Relaxed structures: amorphous Si65Zr25Mg5Ti5 oxide

A learned potential made each cell by melting and quenching, and DFT then relaxed it at 0 K.

A cell of the glass, with its volume free (Mg2O66Si22Ti2Zr8), relaxed in r2SCAN+rVV10:
100
Lattice="11.2231 0 0 0 11.2231 0 0 0 11.2231" pbc="T T T"
O 10.411 9.672 0.009
O 6.327 6.154 0.154
Si 10.889 6.588 0.257
O 0.83 7.715 0.286
O 5.66 0.885 0.434
O 9.347 7.082 0.459
Si 6.365 2.362 0.677
O 3.28 3.572 0.707
O 7.93 2.056 0.913
Si 1.837 3.093 1.037
Mg 4.779 4.639 1.022
O 5.339 8.79 1.11
Si 2.425 0.124 1.236
Ti 7.927 6.19 1.206
O 1.455 10.083 1.178
O 1.645 1.5 1.39
O 8.578 4.49 1.499
O 0.003 5.674 1.55
Si 8.692 2.985 2.034
O 10.184 2.42 2.146
O 5.757 2.97 2.101
Zr 5.36 10.546 2.193
O 3.528 11.083 2.408
O 1.31 3.642 2.539
O 4.489 5.732 2.567
O 7.331 6.83 2.663
Mg 5.518 7.442 2.689
O 6.403 0.697 3.135
Si 0.111 2.753 3.212
Si 6.42 2.267 3.478
O 7.943 2.817 3.481
Zr 0.324 5.766 3.499
O 5.815 9.231 3.689
O 2.183 6.241 3.78
O 10.466 7.368 3.766
O 0.574 1.417 3.957
Si 3.694 5.755 3.968
O 8.38 8.858 4.191
O 10.8 3.913 4.261
O 3.071 1.84 4.734
O 4.523 7.018 4.654
O 5.598 2.658 4.785
Si 9.84 8.451 4.757
Si 6.968 9.244 4.826
O 3.722 4.438 4.925
O 10.812 9.743 4.903
Si 1.58 1.418 5.234
Si 4.107 2.927 5.361
O 7.163 10.666 5.532
O 1.545 11.155 5.848
O 0.218 5.811 5.911
O 6.473 8.074 5.954
Si 4.827 7.66 6.125
O 1.02 2.58 6.217
Ti 11.074 3.993 6.285
O 9.633 7.965 6.303
Si 0.306 10.188 6.283
O 3.956 8.912 6.581
O 9.316 3.683 6.705
O 4.059 2.64 6.964
O 0.964 8.926 7.108
Si 7.103 11.132 7.09
O 5.667 0.602 7.198
O 4.576 6.468 7.196
O 10.552 11.027 7.244
O 8.251 0.998 7.442
O 6.89 4.62 7.657
Zr 8.121 7.915 7.738
Si 4.351 1.275 7.808
Si 8.494 4.546 7.804
O 9.168 6.045 7.755
Zr 0.061 6.723 7.756
O 7.31 9.751 7.924
O 3.19 0.158 7.966
O 0.331 4.577 8.006
Si 9.652 0.708 8.25
O 2.088 6.791 8.219
Zr 2.733 9.445 8.187
Si 3.659 6.592 8.567
O 10.438 2.011 8.759
O 6.742 7.09 9.015
O 9.615 8.449 8.992
O 4.696 1.7 9.349
O 4.034 8.041 9.276
O 8.669 4.138 9.399
Zr 6.224 5.077 9.501
O 4.253 5.398 9.488
O 9.196 11.067 9.53
Zr 10.729 3.777 9.671
O 1.507 9.571 9.776
O 5.206 10.307 9.82
O 10.971 5.909 9.989
Si 9.223 9.578 10.149
Si 4.654 0.468 10.383
Zr 5.918 8.51 10.396
O 7.747 9.21 10.736
O 6.016 3.533 10.875
O 3.233 0.232 11.057
O 0.715 3.387 11.134
Si 0.759 9.288 11.176

A cell of the glass, with its volume free (Mg2O66Si22TiZr9), relaxed in r2SCAN+rVV10:
100
Lattice="10.9406 0 0 0 10.9406 0 0 0 10.9406" pbc="T T T"
O 7.376 4.303 0.25
O 10.319 10.716 0.225
O 1.899 10.754 0.218
O 3.338 7.452 0.407
Si 4.939 7.674 0.355
O 5.454 9.194 0.362
Si 0.68 9.778 0.549
O 8.669 2.138 0.55
O 1.226 5.983 0.613
Zr 10.25 6.401 0.553
Zr 5.778 0.317 0.665
O 3.667 4.8 0.728
O 8.948 8.07 0.688
Si 9.388 0.731 1.139
O 9.829 4.526 1.111
Si 2.722 6.09 1.12
O 3.796 1.107 1.297
Si 8.506 3.695 1.251
O 8.067 10.662 1.272
O 5.459 6.784 1.632
Si 8.377 9.095 1.765
O 0.763 9.06 2.022
O 10.287 1.264 2.322
O 7.021 8.651 2.472
O 6.106 0.754 2.607
O 2.794 6.208 2.724
O 10.313 6.769 2.651
O 7.977 3.579 2.772
Si 6.283 7.303 2.905
O 9.421 9.322 3.009
Si 10.679 8.274 3.062
Mg 3.173 0.983 3.248
O 7.356 6.149 3.21
O 3.164 10.061 3.725
Si 7.504 4.686 3.886
O 1.458 1.79 4.031
Si 6.835 0.647 4.068
O 5.35 7.728 4.147
O 8.423 0.88 4.189
Si 2.518 6.086 4.298
Zr 10.402 1.353 4.35
O 3.806 2.533 4.397
O 6.035 4.25 4.382
O 1.034 5.307 4.516
O 0.008 8.035 4.636
O 6.437 10.143 4.686
O 2.62 7.566 4.895
Si 5.21 3.009 5.038
O 8.655 4.891 4.994
Si 2.837 9.181 4.993
O 6.201 1.756 5.054
O 3.339 4.947 5.082
Zr 1.974 3.376 5.238
Zr 10.216 6.087 5.301
Si 5.678 8.874 5.258
O 10.668 2.956 5.576
O 1.578 9.71 5.861
O 4.239 9.252 5.979
O 10.543 0.334 6.139
Mg 10.478 9.217 6.106
O 6.658 8.149 6.296
O 9.222 7.625 6.44
O 4.976 3.354 6.609
O 10.838 5.341 7.038
O 2.935 0.56 7.226
O 2.107 3.079 7.233
Si 7.939 8.1 7.281
Zr 10.141 2.217 7.449
Ti 1.301 10.798 7.425
O 5.987 0.018 7.495
O 5.174 5.915 7.566
O 8.241 1.367 7.763
Si 5.078 4.334 7.824
O 8.231 9.602 7.864
O 0.038 9.254 7.977
Zr 4.235 10.231 8.082
Si 7.411 0.012 8.199
O 0.474 1.186 8.442
O 1.432 6.947 8.453
O 7.389 7.127 8.456
Si 0.381 5.676 8.555
Si 5.767 7.039 8.59
O 4.996 8.42 8.555
O 2.338 9.49 8.646
Si 2.347 3.344 8.823
O 6.322 3.942 8.811
O 9.342 3.315 8.921
O 3.875 4.06 8.938
Si 1.096 8.461 8.894
O 1.196 4.404 9.19
Zr 7.675 2.553 9.544
O 10.123 6.141 9.504
O 7.201 0.443 9.786
O 4.246 0.266 9.928
O 2.472 2.211 9.996
O 5.493 6.523 10.149
O 0.637 8.509 10.465
Si 3.023 0.91 10.815
Zr 5.32 4.253 10.792
O 5.805 2.341 10.925

A cell of the glass, with its volume free (MgO65Si22Ti2Zr8), relaxed in r2SCAN+rVV10:
98
Lattice="11.094 0 0 0 11.094 0 0 0 11.094" pbc="T T T"
O 6.689 2.454 0.031
O 8.368 4.367 0.009
Si 8.979 5.82 0.268
Ti 7.909 10.012 0.286
Si 2.191 8.752 0.385
O 1.978 5.585 0.6
O 5.266 7.026 0.71
O 0.841 7.912 0.67
O 10.424 5.718 0.945
O 2.773 3.163 0.974
O 6.315 0.207 1.239
Si 3.718 1.884 1.248
Si 0.748 6.397 1.276
O 7.932 6.52 1.315
O 8.992 10.974 1.316
Si 6.506 1.797 1.469
O 6.879 8.873 1.474
Si 6.546 7.261 1.642
O 3.15 8.837 1.674
Zr 4.877 9.876 1.735
O 5.097 2.442 1.937
O 3.404 0.627 2.268
O 7.794 1.949 2.456
Si 8.713 0.615 2.745
O 0.831 6.49 2.874
O 5.851 7.2 3.102
O 10.114 0.924 3.43
O 7.866 10.682 3.687
O 5.217 10.495 3.913
Si 10.96 6.691 4.164
O 9.786 5.568 4.27
O 10.236 8.131 4.279
O 1.347 0.257 4.449
Zr 3.25 0.648 4.397
Si 6.139 6.781 4.629
O 6.544 5.22 4.744
Si 6.614 10.849 4.731
Si 10.89 0.557 4.823
O 3.345 2.487 5.089
O 7.541 7.475 5.055
O 6.492 1.311 5.249
O 0.94 6.581 5.401
O 4.885 7.339 5.534
O 10.834 1.956 5.64
Zr 8.364 5.435 5.668
Zr 9.04 8.809 5.725
O 10.152 10.495 5.654
O 7.146 9.94 5.977
O 3.627 11.017 6.175
O 2.706 4.792 6.282
O 0.013 4.438 6.436
Si 3.336 3.3 6.484
O 8.712 3.424 6.479
Si 1.239 5.478 6.512
Si 10.318 3.047 6.671
O 9.253 6.919 6.797
Si 4.253 7.863 6.909
Zr 6.749 2.204 6.985
O 2.667 8.237 6.968
O 4.888 3.417 7.07
O 6.988 5.682 7.339
O 4.947 9.23 7.517
O 2.394 2.598 7.619
Si 4.314 10.77 7.575
O 8.243 1.038 7.674
O 5.619 0.613 7.835
O 8.921 9.103 7.945
O 1.28 6.126 8.021
Mg 7.045 10.187 8.01
O 10.851 2.603 8.147
O 4.428 6.779 8.131
Zr 7.969 7.052 8.511
Ti 1.792 7.761 8.493
Zr 5.43 4.921 8.633
Si 1.251 2.612 8.794
O 6.959 3.428 8.846
O 0.312 8.707 8.824
O 3.25 10.736 8.772
Si 8.907 0.854 9.143
Si 10.005 9.44 9.147
O 10.237 11.046 9.115
O 6.764 8.566 9.185
O 1.44 1.289 9.671
O 1.45 3.848 9.813
O 6.443 6.129 9.769
O 7.702 11.053 9.842
O 9.199 6.475 9.904
O 9.056 2.21 9.972
O 3.943 4.604 10.032
Zr 5.073 7.834 10.008
Si 2.617 0.296 10.101
O 2.833 7.978 10.098
Si 7.792 3.176 10.241
O 9.269 9.07 10.561
O 3.781 1.115 10.898
Si 2.586 4.311 10.894
O 4.895 9.615 10.884
O 1.876 10.255 10.974

A cell of the glass, with its volume free (Mg2O68Si22Ti2Zr9), relaxed in r2SCAN+rVV10:
103
Lattice="11.2286 0 0 0 11.2286 0 0 0 11.2286" pbc="T T T"
O 2.964 2.642 0.034
Si 9.969 6.261 0.031
O 8.803 9.857 0.164
O 5.463 9.701 0.319
Si 1.827 3.722 0.513
O 3.416 7.121 0.571
O 1.494 0.585 0.674
Si 2.384 8.356 0.687
O 10.183 0.917 0.894
Si 4.206 10.613 0.865
Zr 4.576 5.603 1.024
Mg 7.387 8.369 0.981
O 0.624 2.962 1.29
Si 9.136 10.971 1.313
O 3.117 9.597 1.438
Zr 6.274 1.684 1.515
O 2.671 4.695 1.537
Si 0.364 1.364 1.555
O 10.303 6.443 1.585
O 1.119 8.067 1.639
O 6.029 6.972 1.699
O 7.78 0.528 1.78
O 4.704 0.521 1.868
O 5.786 3.847 1.977
Si 0.12 7.222 2.542
O 9.799 10.33 2.655
O 7.936 8.533 2.766
O 0.506 1.114 3.132
O 4.399 6.006 3.273
Si 5.659 7.121 3.29
O 0.913 6.155 3.475
Si 9.195 9.094 3.517
O 5.963 1.943 3.631
Si 5.613 3.54 3.588
O 10.492 8.056 3.629
O 8.925 5.013 3.695
O 5.076 8.538 3.745
Zr 2.621 5.01 3.917
O 4.007 3.436 3.956
O 1.011 3.741 4.128
O 6.819 6.716 4.326
O 3.87 10.734 4.352
O 6.556 4.265 4.662
Zr 10.625 4.906 4.738
Si 7.702 5.422 4.687
Zr 4.209 1.374 4.797
O 2.621 8.367 4.756
Si 4.021 9.195 4.774
Zr 0.439 1.883 4.975
O 8.95 9.511 5.093
O 9.88 0.814 5.455
O 2.415 1.811 5.495
O 0.226 9.922 5.682
O 10.417 3.326 5.877
O 2.701 5.462 5.868
O 11.064 6.527 5.91
Si 9.945 10.492 5.935
Zr 1.09 8.218 6.009
O 8.494 5.69 6.088
O 5.229 2.227 6.217
O 4.555 9.192 6.328
O 7.903 2.435 6.948
O 0.538 1.373 7.073
O 3.32 0.075 7.361
Si 6.35 2.338 7.353
Zr 9.699 6.605 7.445
Si 2.929 5.104 7.465
O 9.585 10.657 7.511
Ti 2.232 1.661 7.567
Zr 9.651 1.68 7.584
O 2.295 8.792 7.612
Si 3.646 9.733 7.579
O 2.613 3.529 7.718
O 4.469 5.503 7.898
O 11.138 8.083 7.873
O 6.112 0.974 8.194
O 1.999 6.154 8.344
O 6.012 3.491 8.431
O 10.525 5.204 8.445
O 8.547 7.941 8.652
O 7.041 5.803 8.821
Si 5.612 4.95 8.905
O 4.471 9.359 8.942
O 10.515 2.739 9.076
Ti 1.172 7.587 9.133
O 8.588 0.889 9.279
O 1.862 1.285 9.309
Mg 8.963 10.003 9.308
Si 7.008 0.72 9.497
O 6.913 10.28 9.505
Si 7.591 7.076 9.622
Si 10.861 4.16 9.682
Si 5.673 9.357 9.964
O 6.33 7.893 10.201
O 11.052 7.03 10.336
O 1.121 4.347 10.397
O 1.926 8.698 10.393
O 5.144 5.031 10.451
O 3.727 0.122 10.727
Si 2.489 1.156 10.758
O 6.392 1.456 10.78
O 9.844 4.698 10.86
O 8.425 6.856 11.028

A cell of the glass, with its volume free (Mg2O66Si22Ti2Zr8), relaxed in r2SCAN+rVV10:
100
Lattice="11.1909 0 0 0 11.1909 0 0 0 11.1909" pbc="T T T"
Si 2.476 7.789 0.024
O 6.47 0.277 0.222
O 0.629 1.451 0.18
O 7.365 2.811 0.194
O 3.142 3.714 0.21
O 5.571 4.704 0.315
O 10.312 4.159 0.528
Zr 10.431 8.197 0.473
Zr 2.54 1.409 0.708
Si 6.51 1.632 1.039
Si 4.488 3.861 1.146
O 4.986 2.284 1.191
O 7.436 8.904 1.299
O 3.049 10.846 1.376
O 10.764 9.884 1.506
O 2.485 8.259 1.579
O 9.515 2.15 1.807
O 4.912 9.004 1.868
O 10.422 6.947 2.147
Si 3.402 9.472 2.145
O 7.962 5.21 2.363
O 7.089 1.413 2.525
O 2.448 2.369 2.506
Zr 9.516 4.053 2.518
Si 6.364 8.726 2.5
O 4.072 4.42 2.6
O 6.399 7.226 3.145
Si 10.642 10.334 3.061
O 9.452 0.185 3.276
Si 3.118 3.393 3.533
Si 8.307 1.271 3.62
Si 7.511 6.156 3.634
Si 10.258 7.402 3.697
O 3.128 9.652 3.733
O 6.573 9.834 3.651
O 0.816 10.926 3.725
O 10.311 9.001 3.907
O 8.709 2.777 4.075
O 10.291 4.714 4.211
O 8.78 6.999 4.217
O 2.017 4.169 4.425
O 4.292 2.82 4.52
Si 2.123 10.567 4.613
O 7.139 5.119 4.808
O 0.263 6.937 4.754
O 7.667 0.617 4.976
Si 6.7 10.517 5.098
O 2.796 0.726 5.159
Mg 5.522 4.215 5.25
Zr 0.594 4.928 5.539
Mg 8.774 4.067 5.56
O 5.314 11.112 5.682
Ti 4.362 1.444 5.862
O 1.762 9.637 5.955
O 7.282 9.381 6.079
O 4.391 5.361 6.218
O 5.929 2.743 6.479
O 10.67 3.458 6.582
Zr 0.225 7.761 6.726
O 1.712 6.124 6.811
O 9.852 8.949 6.803
O 10.216 6.1 7.048
Si 8.313 9.049 7.257
O 7.919 4.209 7.399
O 3.664 1.759 7.478
Ti 3.478 5.946 7.511
Si 2.184 9.835 7.572
Si 6.818 3.02 7.785
O 3.764 9.762 7.931
O 10.152 1.223 8
Si 10.91 2.664 7.961
O 7.863 7.669 7.976
O 1.666 0.077 8.069
O 1.342 8.591 8.15
O 7.613 1.661 8.151
O 1.284 2.563 8.289
O 4.388 7.306 8.32
O 8.234 10.337 8.291
Zr 8.666 5.946 8.408
Si 2.461 1.434 8.498
Si 8.752 0.645 8.605
O 3.396 4.714 8.895
Si 4.422 8.745 9.05
O 6.037 3.439 9.152
O 10.245 3.483 9.301
O 5.884 9.177 9.57
O 10.115 6.173 9.889
O 3.052 1.36 9.974
O 7.744 5.168 10.057
O 8.908 0.556 10.227
O 1.141 4.771 10.159
Si 10.766 4.778 10.295
Si 2.722 4.897 10.326
O 3.413 8.76 10.334
O 9.104 8.822 10.405
Si 6.697 4.07 10.505
Zr 7.392 9.821 10.679
O 0.933 7.829 10.774
O 3.063 6.276 11.087
Zr 10.005 2.017 11.188

A cell of the glass, with its volume free (MgO65Si22TiZr9), relaxed in r2SCAN+rVV10:
98
Lattice="11.0937 0 0 0 11.0937 0 0 0 11.0937" pbc="T T T"
Si 7.659 7.113 0.116
O 1.936 10.823 0.245
O 4.395 0.7 0.273
O 4.374 4.487 0.334
Zr 8.596 9.94 0.284
O 2.327 2.332 0.423
O 10.364 3.98 0.657
O 9.187 1.585 0.762
Zr 0.067 2.276 0.854
O 10.806 9.619 0.887
O 6.648 1.707 1.116
O 8.708 6.24 1.067
O 7.059 8.248 1.197
Ti 3.202 3.693 1.427
Si 5.196 1.273 1.539
O 7.756 3.905 1.615
Si 8.039 2.312 1.652
O 0.289 6.251 1.756
O 2.162 8.391 2.136
O 4.312 2.521 2.167
O 1.427 3.781 2.238
O 4.718 7.693 2.163
O 8.593 10.336 2.23
Si 8.088 5.309 2.296
O 2.839 5.787 2.342
Zr 1.032 10.062 2.379
O 0.131 0.804 2.512
Si 6.287 7.66 2.511
O 5.257 0.095 2.639
Si 1.236 5.362 2.657
O 6.726 6.106 2.712
Si 3.245 7.367 2.709
O 8.374 1.973 3.211
Zr 9.294 0.3 3.643
O 9.042 5.219 3.584
O 6.736 8.51 3.766
O 2.922 10.474 3.835
Si 4.375 0.083 3.988
O 10.972 9.557 4.129
O 0.927 5.548 4.248
O 3.304 7.375 4.345
O 4.464 1.547 4.641
O 7.924 10.602 4.917
O 3.451 4.068 4.983
Si 6.746 9.527 5.017
O 5.187 10.145 5.005
O 1.998 1.938 5.146
Zr 10.311 4.937 5.051
O 10.62 3.012 5.155
Si 3.475 2.539 5.449
Mg 3.434 9.082 5.355
O 10.979 0.51 5.489
Si 0.06 9.978 5.695
Si 0.559 1.973 5.832
Zr 3.595 5.887 5.841
O 1.539 9.422 6.225
O 6.789 8.607 6.329
O 5.36 5.2 6.439
O 4.298 7.848 6.723
O 10.052 9.646 6.846
O 9.965 5.541 6.877
O 3.884 2.323 7.02
O 3.413 10.788 7.199
O 2.273 5.921 7.259
O 0.791 2.277 7.397
Si 5.725 8.133 7.464
O 7.69 4.572 7.647
Si 2.113 9.952 7.722
Si 6.236 5.247 7.779
O 9.69 1.061 7.898
O 7.769 10.493 7.913
Si 4.035 1.037 7.977
Si 9.363 10.59 8.03
Si 9.199 4.892 8.18
O 6.385 6.829 8.154
O 5.556 0.766 8.425
O 0.931 10.753 8.416
Si 10.728 2.127 8.552
O 9.92 3.509 8.572
O 5.589 9.268 8.618
O 2.359 8.779 8.793
Si 6.486 10.598 8.895
O 5.436 4.571 9.034
Zr 2.159 6.622 9.124
O 3.058 1.178 9.254
O 9.257 5.793 9.499
O 9.814 10.159 9.56
O 0.183 1.745 10.013
O 3.946 6.593 9.953
O 1.313 5.144 10.123
O 0.522 7.594 10.095
Zr 0.639 9.581 10.13
Si 5.048 5.48 10.323
O 8.512 8.154 10.371
O 7.04 10.7 10.404
Si 2.9 0.952 10.83
O 6.425 6.158 10.858
Zr 10.71 5.793 10.962
